Relaxed surfaces of LiEr3Ir2 (P-3m1)

Miller indices refer to the conventional cell with roughly a = 4.8 Å, c = 12.0 Å. A slab's termination, or an adsorbate's site, needn't be the most stable one. Unless it was free, the lattice is the bulk crystal's, which may come from another functional.

A (0001) slab with CH3 added as an adsorbate (CEr24H3Ir16Li8), relaxed in r2SCAN with the first 26 atoms held:
52
Lattice="4.7846 8.2872 0 -4.7846 8.2872 0 0 0 27.2262" pbc="T T F"
Li 0 5.618 6.354
Li 0 13.905 6.354
Er 0 0.152 7.484
Er 0 8.439 7.484
Er -2.392 12.3 7.544
Er 2.392 12.3 7.544
Ir -2.392 6.885 8.327
Ir 2.392 6.885 8.327
Ir 0 2.778 8.465
Ir 0 11.066 8.465
Er 0 5.557 9.351
Er -2.392 9.634 9.396
Er 2.392 9.634 9.396
Er 0 13.844 9.351
Ir 0 0 10.316
Ir -2.392 4.144 10.316
Ir 2.392 4.144 10.316
Ir 0 8.287 10.316
Er 0 2.762 11.245
Er -2.392 6.906 11.245
Er 2.392 6.906 11.245
Er 0 11.05 11.245
Ir 0 5.525 12.368
Ir -2.392 9.668 12.368
Ir 2.392 9.668 12.368
Ir 0 13.812 12.368
Er 0.002 8.306 13.23
Er 4.776 8.295 13.234
Er -2.378 12.424 13.203
Er 2.379 12.421 13.225
Li 0.005 2.747 14.244
Li 2.414 6.914 14.248
Li -2.383 6.902 14.277
Li -0.037 11.076 14.264
Er 0.004 5.526 15.219
Er 2.372 9.685 15.347
Er -2.419 9.606 15.361
Er 0.044 13.87 15.353
Ir -2.381 12.43 16.073
Ir 0.035 8.295 16.166
Ir 2.406 12.403 16.16
Ir 4.704 8.34 16.252
Er 0.08 2.914 17.253
Er 2.313 6.768 17.255
Er -0.129 11.138 17.275
Er -2.15 6.767 17.451
Li 2.423 9.655 18.388
Li -4.351 8.051 18.842
C -2.677 7.059 19.75
H -2.578 5.961 19.855
H -1.651 7.459 19.862
H -3.186 7.373 20.669

A (0001) slab with CH3 added as an adsorbate (CEr24H3Ir16Li8), relaxed in r2SCAN with the first 26 atoms held:
52
Lattice="4.7846 8.2872 0 -4.7846 8.2872 0 0 0 27.2262" pbc="T T F"
Li -2.392 9.537 6.271
Li 2.392 9.537 6.271
Er -2.392 6.706 7.448
Er 2.392 6.706 7.448
Er 0 2.95 7.479
Er 0 11.237 7.479
Ir 0 -0.001 8.463
Ir 0 8.286 8.463
Ir -2.392 12.423 8.613
Ir 2.392 12.423 8.613
Er -2.392 9.629 9.36
Er 2.392 9.629 9.36
Er 0 5.565 9.48
Er 0 13.853 9.48
Li 0 2.762 10.484
Li -2.392 6.906 10.484
Li 2.392 6.906 10.484
Li 0 11.05 10.484
Er 0 0 11.514
Er -2.392 4.144 11.514
Er 2.392 4.144 11.514
Er 0 8.287 11.514
Ir 0 5.525 12.358
Ir -2.392 9.668 12.358
Ir 2.392 9.668 12.358
Ir 0 13.812 12.358
Er 0.017 2.759 13.488
Er -2.394 6.908 13.5
Er 2.399 6.892 13.486
Er -0.022 11.057 13.452
Ir -4.783 8.284 14.436
Ir -0.013 8.29 14.425
Ir -2.377 12.418 14.448
Ir 2.38 12.436 14.427
Er 2.408 9.657 15.303
Er 0.006 5.518 15.366
Er -2.438 9.616 15.424
Er 0.017 13.872 15.421
Ir -0.009 11.048 16.197
Ir -0.004 2.794 16.308
Ir 2.357 6.886 16.31
Ir -2.316 6.86 16.409
Er 0.067 8.414 17.209
Er 2.312 12.31 17.208
Er -2.29 12.367 17.215
Er 4.611 8.381 17.435
Li -0.018 5.535 18.288
Li -2.818 7.167 18.9
C -4.497 8.126 19.788
H 0.136 0.933 19.863
H 4.063 7.681 19.874
H -4.005 7.862 20.733

A (0001) slab with CH3 added as an adsorbate (CEr24H3Ir16Li8), relaxed in r2SCAN with the first 26 atoms held:
52
Lattice="4.7846 8.2872 0 -4.7846 8.2872 0 0 0 27.2262" pbc="T T F"
Li -2.392 9.537 6.271
Li 2.392 9.537 6.271
Er -2.392 6.706 7.448
Er 2.392 6.706 7.448
Er 0 2.95 7.479
Er 0 11.237 7.479
Ir 0 -0.001 8.463
Ir 0 8.286 8.463
Ir -2.392 12.423 8.613
Ir 2.392 12.423 8.613
Er -2.392 9.629 9.36
Er 2.392 9.629 9.36
Er 0 5.565 9.48
Er 0 13.853 9.48
Li 0 2.762 10.484
Li -2.392 6.906 10.484
Li 2.392 6.906 10.484
Li 0 11.05 10.484
Er 0 0 11.514
Er -2.392 4.144 11.514
Er 2.392 4.144 11.514
Er 0 8.287 11.514
Ir 0 5.525 12.358
Ir -2.392 9.668 12.358
Ir 2.392 9.668 12.358
Ir 0 13.812 12.358
Er -0.018 2.782 13.461
Er -2.392 6.863 13.491
Er 2.392 6.898 13.513
Er 0.018 11.069 13.461
Ir 0.019 8.28 14.434
Ir 4.766 8.28 14.434
Ir -2.392 12.429 14.408
Ir -2.392 4.149 14.475
Er -2.392 9.631 15.254
Er 2.392 9.663 15.386
Er 0.037 5.54 15.453
Er -0.037 13.827 15.453
Ir -0.007 2.766 16.238
Ir 0.007 11.053 16.238
Ir -2.392 6.917 16.3
Ir 2.392 6.901 16.45
Er 0.066 0.131 17.22
Er -0.066 8.418 17.22
Er -2.392 12.119 17.273
Er 2.392 12.427 17.251
Li 1.087 5.889 18.696
Li -1.087 14.176 18.696
C 2.392 4.506 19.773
H -2.392 11.691 19.821
H 1.532 4.764 20.415
H -1.532 13.052 20.415

A (01-11) slab with CH3 added as an adsorbate (CEr36H3Ir24Li12), relaxed in r2SCAN with the first 37 atoms held:
76
Lattice="9.5692 0 0 -2.3923 12.6444 0 0 0 27.0244" pbc="T T F"
Li 2.395 4.612 6.584
Li 7.173 4.592 6.594
Ir 7.173 12.334 6.829
Er -0.026 7.07 6.859
Er 4.808 7.061 6.858
Er 2.396 9.515 7.395
Er 7.173 9.653 7.357
Er -0.015 12.045 7.929
Er 4.798 12.047 7.937
Ir 4.782 4.64 8.095
Ir 0.002 4.661 8.086
Ir 2.394 6.968 8.326
Ir 7.173 6.997 8.342
Er -0.001 1.889 8.466
Er 4.787 1.951 8.576
Ir 0.019 9.303 8.882
Ir 4.765 9.305 8.888
Er 2.389 4.206 9.421
Er 7.181 4.22 9.427
Li 7.179 11.722 9.444
Li 2.391 11.655 9.535
Er -0.001 6.567 10.068
Er 4.785 6.567 10.071
Ir 2.415 1.3 10.239
Ir 7.154 1.308 10.253
Er 2.393 8.783 10.646
Er 7.176 8.803 10.629
Li -0.005 3.713 10.949
Li 4.79 3.743 10.98
Er -0.004 11.103 11.216
Er 4.788 11.113 11.227
Ir 2.394 5.964 11.734
Ir 7.176 5.971 11.73
Er 0.002 0.882 11.813
Er 4.782 0.885 11.835
Ir -0.012 8.357 12.262
Ir 4.796 8.361 12.262
Er 2.389 3.19 12.69
Er 7.18 3.205 12.729
Ir 2.395 10.77 12.792
Ir 7.175 10.755 12.78
Er -0.006 5.613 13.306
Er 4.785 5.606 13.294
Li 2.401 0.339 13.546
Li 7.163 0.365 13.575
Er 2.388 7.945 13.868
Er 7.178 7.917 13.91
Ir 0.018 2.783 14.284
Ir 4.753 2.774 14.283
Er 0.02 10.161 14.433
Er 4.774 10.157 14.464
Li 2.366 5.063 14.988
Li 7.164 5.054 15.118
Er 2.397 12.537 15.128
Er 7.165 12.51 15.064
Ir 0.015 7.431 15.641
Ir 4.76 7.407 15.599
Er 2.348 2.13 15.951
Er 7.199 2.189 16.068
Ir 7.224 9.758 16.112
Ir 2.41 9.783 16.217
Ir -0.008 12.086 16.417
Ir 4.805 12.054 16.437
Er -0.045 4.73 16.625
Er 4.78 4.651 16.56
Er 2.402 7.226 17.096
Er 7.046 7.122 17.313
Er -0.012 9.654 17.628
Ir 7.145 4.385 17.704
Er 4.95 9.544 17.705
Li 7.207 12.206 17.892
Li 2.438 12.036 17.959
C 5.96 8.117 19.447
H 4.946 7.841 19.792
H 6.595 7.379 19.961
H 6.196 9.065 19.967

A (01-11) slab with CH3 added as an adsorbate (CEr36H3Ir24Li12), relaxed in r2SCAN with the first 37 atoms held:
76
Lattice="9.5692 0 0 -2.3923 12.6444 0 0 0 27.0244" pbc="T T F"
Li 2.395 4.612 6.584
Li 7.173 4.592 6.594
Ir 7.173 12.334 6.829
Er -0.026 7.07 6.859
Er 4.808 7.061 6.858
Er 2.396 9.515 7.395
Er 7.173 9.653 7.357
Er -0.015 12.045 7.929
Er 4.798 12.047 7.937
Ir 4.782 4.64 8.095
Ir 0.002 4.661 8.086
Ir 2.394 6.968 8.326
Ir 7.173 6.997 8.342
Er -0.001 1.889 8.466
Er 4.787 1.951 8.576
Ir 0.019 9.303 8.882
Ir 4.765 9.305 8.888
Er 2.389 4.206 9.421
Er 7.181 4.22 9.427
Li 7.179 11.722 9.444
Li 2.391 11.655 9.535
Er -0.001 6.567 10.068
Er 4.785 6.567 10.071
Ir 2.415 1.3 10.239
Ir 7.154 1.308 10.253
Er 2.393 8.783 10.646
Er 7.176 8.803 10.629
Li -0.005 3.713 10.949
Li 4.79 3.743 10.98
Er -0.004 11.103 11.216
Er 4.788 11.113 11.227
Ir 2.394 5.964 11.734
Ir 7.176 5.971 11.73
Er 0.002 0.882 11.813
Er 4.782 0.885 11.835
Ir -0.012 8.357 12.262
Ir 4.796 8.361 12.262
Er 2.395 3.195 12.686
Er 7.171 3.192 12.703
Ir 2.39 10.763 12.787
Ir 7.176 10.753 12.793
Er -0.008 5.606 13.294
Er 4.792 5.619 13.304
Li 2.382 0.341 13.544
Li 7.185 0.369 13.572
Er 2.389 7.944 13.877
Er 7.177 7.92 13.894
Ir 0.028 2.78 14.279
Ir 4.75 2.795 14.295
Er -0.004 10.161 14.452
Er 4.783 10.152 14.455
Li 2.394 5.103 14.913
Li 7.177 4.999 15.063
Er 2.395 12.536 15.098
Er 7.169 12.501 15.104
Ir 0.028 7.395 15.647
Ir 4.751 7.397 15.659
Er 2.384 2.152 15.945
Er 7.173 2.186 16.04
Ir 7.175 9.712 16.174
Ir 2.381 9.777 16.191
Ir -0.001 12.108 16.42
Ir 4.778 12.065 16.438
Er -0.01 4.654 16.57
Er 4.797 4.659 16.575
Er 2.385 7.293 17.135
Er 7.18 7.05 17.179
Ir 7.175 4.37 17.687
Er -0.047 9.672 17.663
Er 4.821 9.661 17.67
C 2.272 4.074 17.862
Li 2.39 12.095 17.931
Li 7.166 12.125 17.933
H 1.608 3.234 18.173
H 3.179 3.829 18.446
H 1.848 4.907 18.459

A (0001) slab with N added as an adsorbate (Er24Ir16Li8N), relaxed in r2SCAN with the first 26 atoms held:
49
Lattice="4.7846 8.2872 0 -4.7846 8.2872 0 0 0 27.2262" pbc="T T F"
Li 0 5.618 6.354
Li 0 13.905 6.354
Er 0 0.152 7.484
Er 0 8.439 7.484
Er -2.392 12.3 7.544
Er 2.392 12.3 7.544
Ir -2.392 6.885 8.327
Ir 2.392 6.885 8.327
Ir 0 2.778 8.465
Ir 0 11.066 8.465
Er 0 5.557 9.351
Er -2.392 9.634 9.396
Er 2.392 9.634 9.396
Er 0 13.844 9.351
Ir 0 0 10.316
Ir -2.392 4.144 10.316
Ir 2.392 4.144 10.316
Ir 0 8.287 10.316
Er 0 2.762 11.245
Er -2.392 6.906 11.245
Er 2.392 6.906 11.245
Er 0 11.05 11.245
Ir 0 5.525 12.368
Ir -2.392 9.668 12.368
Ir 2.392 9.668 12.368
Ir 0 13.812 12.368
Er -0.004 0.016 13.25
Er 0.004 8.304 13.25
Er -2.392 12.423 13.21
Er 2.392 12.412 13.215
Li 0.008 2.761 14.261
Li 2.393 6.832 14.303
Li -2.392 6.89 14.255
Li -0.008 11.048 14.262
Er -0.003 5.553 15.243
Er 0.004 13.84 15.244
Er 2.392 9.671 15.386
Er -2.393 9.555 15.473
Ir 2.393 4.359 16.05
Ir 2.393 12.389 16.131
Ir 0.014 8.22 16.238
Ir -0.014 16.508 16.238
Er 2.392 6.809 17.242
Er 0.184 2.872 17.338
Er -2.391 6.572 17.3
N -2.393 10.912 17.341
Er -0.185 11.155 17.339
Li -2.397 9.404 18.468
Li 2.395 9.654 18.492

A (0001) slab with N added as an adsorbate (Er24Ir16Li8N), relaxed in r2SCAN with the first 26 atoms held:
49
Lattice="4.7846 8.2872 0 -4.7846 8.2872 0 0 0 27.2262" pbc="T T F"
Li -2.392 9.537 6.271
Li 2.392 9.537 6.271
Er -2.392 6.706 7.448
Er 2.392 6.706 7.448
Er 0 2.95 7.479
Er 0 11.237 7.479
Ir 0 -0.001 8.463
Ir 0 8.286 8.463
Ir -2.392 12.423 8.613
Ir 2.392 12.423 8.613
Er -2.392 9.629 9.36
Er 2.392 9.629 9.36
Er 0 5.565 9.48
Er 0 13.853 9.48
Li 0 2.762 10.484
Li -2.392 6.906 10.484
Li 2.392 6.906 10.484
Li 0 11.05 10.484
Er 0 0 11.514
Er -2.392 4.144 11.514
Er 2.392 4.144 11.514
Er 0 8.287 11.514
Ir 0 5.525 12.358
Ir -2.392 9.668 12.358
Ir 2.392 9.668 12.358
Ir 0 13.812 12.358
Er 0 2.767 13.456
Er -2.389 6.887 13.516
Er 2.389 6.887 13.516
Er 0 11.053 13.472
Ir 0 8.292 14.443
Ir -2.387 12.422 14.424
Ir 2.387 12.422 14.424
Ir 0 16.555 14.425
Er -2.377 9.636 15.339
Er 2.377 9.636 15.339
Er 0 13.796 15.403
Er 0 5.537 15.453
Ir 0 2.475 16.18
Ir 0 11.078 16.298
Ir -2.388 6.921 16.392
Ir 2.388 6.921 16.392
Er -2.234 4.061 17.24
Er 2.234 4.061 17.24
Er 0 0.009 17.256
Er 0 8.492 17.258
N 0 4.182 17.375
Li 0 5.713 18.406
Li 0 13.7 18.427

A (01-11) slab with N added as an adsorbate (Er36Ir24Li12N), relaxed in r2SCAN with the first 37 atoms held:
73
Lattice="9.5692 0 0 -2.3923 12.6444 0 0 0 27.0244" pbc="T T F"
Li 2.395 4.612 6.584
Li 7.173 4.592 6.594
Ir 7.173 12.334 6.829
Er -0.026 7.07 6.859
Er 4.808 7.061 6.858
Er 2.396 9.515 7.395
Er 7.173 9.653 7.357
Er -0.015 12.045 7.929
Er 4.798 12.047 7.937
Ir 4.782 4.64 8.095
Ir 0.002 4.661 8.086
Ir 2.394 6.968 8.326
Ir 7.173 6.997 8.342
Er -0.001 1.889 8.466
Er 4.787 1.951 8.576
Ir 0.019 9.303 8.882
Ir 4.765 9.305 8.888
Er 2.389 4.206 9.421
Er 7.181 4.22 9.427
Li 7.179 11.722 9.444
Li 2.391 11.655 9.535
Er -0.001 6.567 10.068
Er 4.785 6.567 10.071
Ir 2.415 1.3 10.239
Ir 7.154 1.308 10.253
Er 2.393 8.783 10.646
Er 7.176 8.803 10.629
Li -0.005 3.713 10.949
Li 4.79 3.743 10.98
Er -0.004 11.103 11.216
Er 4.788 11.113 11.227
Ir 2.394 5.964 11.734
Ir 7.176 5.971 11.73
Er 0.002 0.882 11.813
Er 4.782 0.885 11.835
Ir -0.012 8.357 12.262
Ir 4.796 8.361 12.262
Er 2.395 3.185 12.663
Er 7.172 3.187 12.691
Ir 2.39 10.764 12.791
Ir 7.176 10.76 12.8
Er -0.017 5.604 13.29
Er 4.8 5.615 13.302
Li 2.384 0.391 13.595
Li 7.18 0.372 13.587
Er 2.388 7.938 13.874
Er 7.179 7.928 13.893
Ir 0.014 2.753 14.229
Ir 4.768 2.764 14.244
Er -0.003 10.181 14.445
Er 4.784 10.166 14.446
Li 2.393 5.028 14.906
Li 7.171 4.972 15.104
Er 2.38 12.529 15.134
Er 7.184 12.528 15.135
Ir 0.016 7.434 15.601
Ir 4.762 7.429 15.609
Er 2.39 2.337 16.03
Er 7.171 2.196 16.064
Ir 2.387 9.708 16.146
Ir 7.17 9.728 16.179
Ir 4.781 12.034 16.454
Ir -0.001 12.096 16.453
Er 0.09 4.641 16.575
Er 4.684 4.649 16.588
N 2.385 4.57 16.863
Er 2.378 6.91 17.072
Er 7.181 7.024 17.133
Er 0.023 9.604 17.614
Er 4.747 9.569 17.63
Ir 7.176 4.37 17.685
Li 7.159 12.015 17.945
Li 2.398 12.062 17.938

A (0001) slab with Er2IrLi4 beyond the crystal's formula (Er8Ir5Li6), relaxed in r2SCAN:
19
Lattice="4.7846 0 0 -2.3923 4.1436 0 0 0 33.3803" pbc="T T F"
Li 0 0 7.931
Li 2.392 1.381 8.541
Er 0 2.762 9.842
Ir 0 0 10.706
Er 2.392 1.381 11.701
Li 0 2.762 12.814
Er 0 0 13.787
Ir 2.392 1.381 14.633
Er 0 2.762 15.774
Ir 0 0 16.69
Er 2.392 1.381 17.607
Ir 0 2.762 18.748
Er 0 0 19.593
Li 2.392 1.381 20.566
Er 0 2.762 21.679
Ir 0 0 22.674
Er 2.392 1.381 23.538
Li 0 2.762 24.839
Li 0 0 25.449

A (0001) slab with Er3IrLi beyond the crystal's formula (Er12Ir7Li4), relaxed in r2SCAN:
23
Lattice="4.7846 0 0 -2.3923 4.1436 0 0 0 37.3155" pbc="T T F"
Er 2.392 1.381 7.677
Ir 0 2.762 8.846
Er 0 0 9.656
Li 2.392 1.381 10.679
Er 0 2.762 11.716
Ir 0 0 12.695
Er 2.392 1.381 13.691
Li 0 2.762 14.736
Er 0 0 15.764
Ir 2.392 1.381 16.609
Er 0 2.762 17.732
Ir 0 0 18.658
Er 2.392 1.381 19.583
Ir 0 2.762 20.706
Er 0 0 21.552
Li 2.392 1.381 22.579
Er 0 2.762 23.624
Ir 0 0 24.621
Er 2.392 1.381 25.599
Li 0 2.762 26.636
Er 0 0 27.659
Ir 2.392 1.381 28.469
Er 0 2.762 29.638

A (0001) slab with ErIrLi3 beyond the crystal's formula (Er10Ir7Li6), relaxed in r2SCAN:
23
Lattice="4.7846 0 0 -2.3923 4.1436 0 0 0 37.1916" pbc="T T F"
Li 2.392 1.381 7.922
Li 0 2.762 8.622
Er 0 0 9.839
Ir 2.392 1.381 10.592
Er 0 2.762 11.713
Ir 0 0 12.634
Er 2.392 1.381 13.572
Ir 0 2.762 14.694
Er 0 0 15.543
Li 2.392 1.381 16.563
Er 0 2.762 17.605
Ir 0 0 18.596
Er 2.392 1.381 19.586
Li 0 2.762 20.629
Er 0 0 21.648
Ir 2.392 1.381 22.498
Er 0 2.762 23.62
Ir 0 0 24.557
Er 2.392 1.381 25.478
Ir 0 2.762 26.599
Er 0 0 27.353
Li 2.392 1.381 28.57
Li 0 2.762 29.27

A (0001) slab with ErLi3 beyond the crystal's formula (Er22Ir14Li10), relaxed in r2SCAN:
46
Lattice="4.7846 0 0 0 8.2872 0 0 0 37.3155" pbc="T T F"
Li 0 6.029 7.647
Er 2.392 1.207 7.753
Ir 0 2.555 8.938
Ir 2.392 7.058 9.035
Er 2.392 4.186 9.447
Er 0 8.264 9.826
Li 0 5.493 10.468
Li 2.392 1.446 10.664
Er 0 2.793 11.684
Er 2.392 6.88 11.767
Ir 2.392 4.133 12.651
Ir 0 0.007 12.774
Er 2.392 1.398 13.695
Er 0 5.497 13.675
Li 0 2.749 14.738
Li 2.392 6.906 14.76
Er 2.392 4.145 15.766
Er 0 8.281 15.758
Ir 2.392 1.382 16.604
Ir 0 5.522 16.6
Er 0 2.762 17.731
Er 2.392 6.906 17.736
Ir 0 0 18.658
Ir 2.392 4.144 18.658
Er 2.392 1.381 19.579
Er 0 5.526 19.584
Ir 0 2.765 20.716
Ir 2.392 6.905 20.712
Er 2.392 4.142 21.55
Er 0 0.006 21.557
Li 2.392 1.381 22.556
Li 0 5.538 22.578
Er 0 2.79 23.64
Er 2.392 6.89 23.621
Ir 0 8.28 24.541
Ir 2.392 4.155 24.664
Er 2.392 1.407 25.549
Er 0 5.494 25.631
Li 2.392 6.841 26.651
Li 0 2.794 26.848
Er 0 0.023 27.489
Er 2.392 4.102 27.868
Ir 2.392 1.229 28.281
Ir 0 5.732 28.377
Er 2.392 7.08 29.562
Li 0 2.258 29.669

A (0001) slab with Er2Ir beyond the crystal's formula (Er8Ir5Li2), relaxed in r2SCAN:
15
Lattice="4.7846 0 0 -2.3923 4.1436 0 0 0 29.2071" pbc="T T F"
Er 0 2.762 7.638
Ir 0 0 8.785
Er 2.392 1.381 9.615
Li 0 2.762 10.671
Er 0 0 11.707
Ir 2.392 1.381 12.562
Er 0 2.762 13.673
Ir 0 0 14.604
Er 2.392 1.381 15.534
Ir 0 2.762 16.645
Er 0 0 17.5
Li 2.392 1.381 18.536
Er 0 2.762 19.592
Ir 0 0 20.422
Er 2.392 1.381 21.569
